Relaxed surfaces of La2O3 (C2/m)

Miller indices refer to the conventional cell with roughly a = 32.2 Å, b = 3.9 Å, c = 28.1 Å, beta = 117.2°. A slab's termination, or an adsorbate's site, needn't be the most stable one. Unless it was free, the lattice is the bulk crystal's, which may come from another functional.

A (20-1) slab (32 La and 48 O atoms), relaxed in r2SCAN:
80
Lattice="3.8437 0 0 1.9218 25.0758 0 0 0 30.1882" pbc="T T F"
O 3.844 19.927 7.827
La 1.922 14.924 7.947
O 3.844 13.608 8.045
O 3.844 16.598 8.159
La 1.922 18.707 8.217
O 3.844 1.558 9.45
La 3.844 21.665 9.488
La 1.922 0.311 9.843
O 1.922 23.369 9.793
O 1.922 20.379 9.864
La 3.844 12.625 10.167
O 1.922 14.546 10.24
O 1.922 17.674 10.345
O 1.922 11.464 10.514
La 3.844 16.399 10.754
O 1.922 8.209 11.024
La 3.844 3.294 11.071
O 1.922 4.988 11.395
La 3.844 7.038 11.414
O 1.922 2.006 11.481
La 1.922 19.433 12.015
O 3.844 21.246 11.972
O 3.844 24.376 12.001
La 1.922 10.11 12.446
La 1.922 23.076 12.401
O 3.844 18.136 12.483
O 3.844 15.179 12.761
O 3.844 12.074 12.907
O 3.844 8.884 13.029
La 1.922 13.852 13.215
La 1.922 1.081 13.601
O 3.844 2.926 13.586
O 3.844 6.091 13.572
La 1.922 4.766 13.964
O 1.922 24.888 14.152
O 1.922 21.872 14.464
La 3.844 16.979 14.564
O 1.922 18.777 14.828
O 1.922 15.634 14.89
La 3.844 20.579 15.046
La 3.844 7.878 15.142
O 1.922 12.823 15.298
O 1.922 9.68 15.36
La 3.844 11.478 15.624
O 1.922 6.585 15.724
O 1.922 3.569 16.037
La 1.922 23.691 16.224
O 1.922 0.455 16.602
La 3.844 2.3 16.587
O 3.844 22.367 16.616
La 1.922 14.606 16.974
O 3.844 19.573 17.159
O 3.844 16.383 17.281
O 3.844 13.278 17.427
O 3.844 10.321 17.705
La 1.922 18.347 17.742
La 1.922 5.381 17.787
O 3.844 4.081 18.187
O 3.844 7.211 18.216
La 1.922 9.024 18.173
O 3.844 1.375 18.707
La 3.844 21.419 18.774
O 1.922 23.469 18.793
La 1.922 0.087 19.117
O 1.922 20.248 19.164
La 3.844 12.058 19.434
O 1.922 16.993 19.674
O 1.922 10.783 19.844
O 1.922 13.911 19.948
La 3.844 15.832 20.021
La 3.844 3.071 20.345
O 1.922 8.079 20.325
O 1.922 5.088 20.395
O 1.922 1.824 20.738
La 3.844 6.792 20.7
La 1.922 9.75 21.971
O 3.844 11.859 22.03
O 3.844 14.849 22.143
La 1.922 13.533 22.241
O 3.844 8.53 22.362

A (10-1) slab (64 La and 96 O atoms), relaxed in r2SCAN with the first 28 atoms held:
160
Lattice="3.8437 0 0 0 30.9469 0 0 0 42.808" pbc="T T F"
O 1.922 28.891 18.73
O 0 24.771 18.932
La 0 5.642 18.994
O 1.922 20.377 19.002
O 0 7.975 19.453
La 0 27.24 19.479
O 1.922 4.035 19.616
La 1.922 23.888 20.005
O 0 30.809 20.304
O 1.922 26.286 20.485
La 0 2.294 20.688
O 0 22.186 20.665
O 1.922 17.917 21.162
La 1.922 20.283 21.346
La 1.922 30.094 21.461
O 1.922 1.513 21.646
La 0 17.136 22.12
O 0 28.191 22.143
O 1.922 24.091 22.323
O 0 19.568 22.504
La 1.922 26.489 22.803
O 1.922 15.395 23.192
La 0 23.137 23.329
O 0 11.455 23.355
La 0 13.788 23.814
O 1.922 30 23.806
O 0 25.606 23.876
O 1.922 21.486 24.078
O 0 8.355 7.861
La 0 10.688 8.425
O 0 13.064 8.524
La 1.922 7.437 8.787
O 1.922 9.948 9.259
O 1.922 18.636 9.594
O 0 5.717 9.737
La 1.922 13.472 9.842
La 0 17.357 9.778
O 1.922 1.736 10.004
O 1.922 15.75 10.194
La 1.922 4.051 10.422
O 0 11.514 10.88
La 0 0.879 11.014
O 1.922 7.753 11.074
La 1.922 20.394 11.21
O 0 21.455 11.242
O 0 3.216 11.46
La 1.922 10.082 11.689
O 1.922 30.132 12.036
La 0 6.802 12.144
O 0 17.613 12.087
O 1.922 13.582 12.191
O 0 26.137 12.245
O 1.922 5.088 12.738
O 0 9.156 12.74
La 1.922 16.005 12.714
La 0 28.482 12.693
La 1.922 25.291 13.179
La 0 12.75 13.324
O 0 1.205 13.367
O 1.922 19.944 13.598
O 1.922 27.61 13.683
La 0 3.542 13.766
O 0 15.088 13.779
O 1.922 11.147 14.277
La 1.922 0.29 14.406
La 0 18.738 14.386
O 0 23.473 14.387
O 0 6.868 14.549
O 1.922 2.795 14.923
La 1.922 21.966 14.88
O 1.922 17.161 14.97
O 0 29.487 14.998
La 0 9.384 15.073
O 1.922 25.575 15.534
La 1.922 6.133 15.698
O 0 13.043 15.652
O 0 20.674 15.797
La 1.922 27.933 16.016
O 1.922 8.518 16.09
La 0 15.374 16.107
La 0 24.692 16.573
O 0 4.612 16.708
La 1.922 12.19 16.677
O 1.922 0.385 16.79
O 1.922 14.532 17.095
O 0 27.114 17.103
O 1.922 22.85 17.183
La 1.922 2.841 17.328
O 0 10.587 17.37
O 1.922 6.53 17.973
La 0 30.529 17.978
La 0 21.242 18.117
O 0 1.934 18.361
La 1.922 8.83 18.456
La 1.922 10.6 24.352
O 0 17.496 24.447
La 0 29.135 24.691
O 1.922 12.9 24.835
La 0 19.848 24.83
O 0 8.843 25.438
La 1.922 16.589 25.48
O 1.922 27.527 25.625
O 1.922 4.898 25.713
O 0 23.263 25.704
O 1.922 19.045 26.018
La 1.922 7.24 26.131
O 0 14.818 26.1
La 0 25.685 26.235
La 0 4.056 26.7
O 1.922 10.912 26.718
La 1.922 22.444 26.792
O 0 29.703 27.011
La 1.922 13.297 27.109
O 0 6.387 27.156
O 1.922 24.802 27.274
La 0 10.046 27.735
O 1.922 2.269 27.838
O 0 20.89 27.81
O 1.922 16.635 27.885
La 1.922 28.411 27.928
O 0 12.562 28.259
La 0 0.692 28.422
La 1.922 19.14 28.402
O 0 26.904 28.421
O 1.922 8.283 28.531
O 0 4.342 29.029
La 0 15.888 29.042
O 1.922 22.767 29.125
O 1.922 30.433 29.21
O 0 18.225 29.441
La 0 6.68 29.484
La 1.922 25.086 29.629
La 1.922 3.425 30.094
O 0 10.274 30.068
O 1.922 14.342 30.07
La 0 21.895 30.115
O 1.922 5.848 30.617
O 0 24.24 30.563
O 0 1.817 30.721
La 0 12.628 30.664
O 1.922 20.245 30.772
La 1.922 9.348 31.119
O 0 16.215 31.348
O 0 28.922 31.566
La 1.922 29.983 31.598
O 1.922 11.677 31.734
La 0 18.551 31.794
O 0 7.916 31.927
La 1.922 15.379 32.386
O 1.922 3.68 32.614
O 1.922 17.694 32.804
La 0 2.073 33.03
La 1.922 5.958 32.966
O 0 13.713 33.071
O 1.922 0.794 33.214
O 1.922 9.482 33.549
La 1.922 11.993 34.021
O 0 6.366 34.284
La 0 8.742 34.383
O 0 11.075 34.947
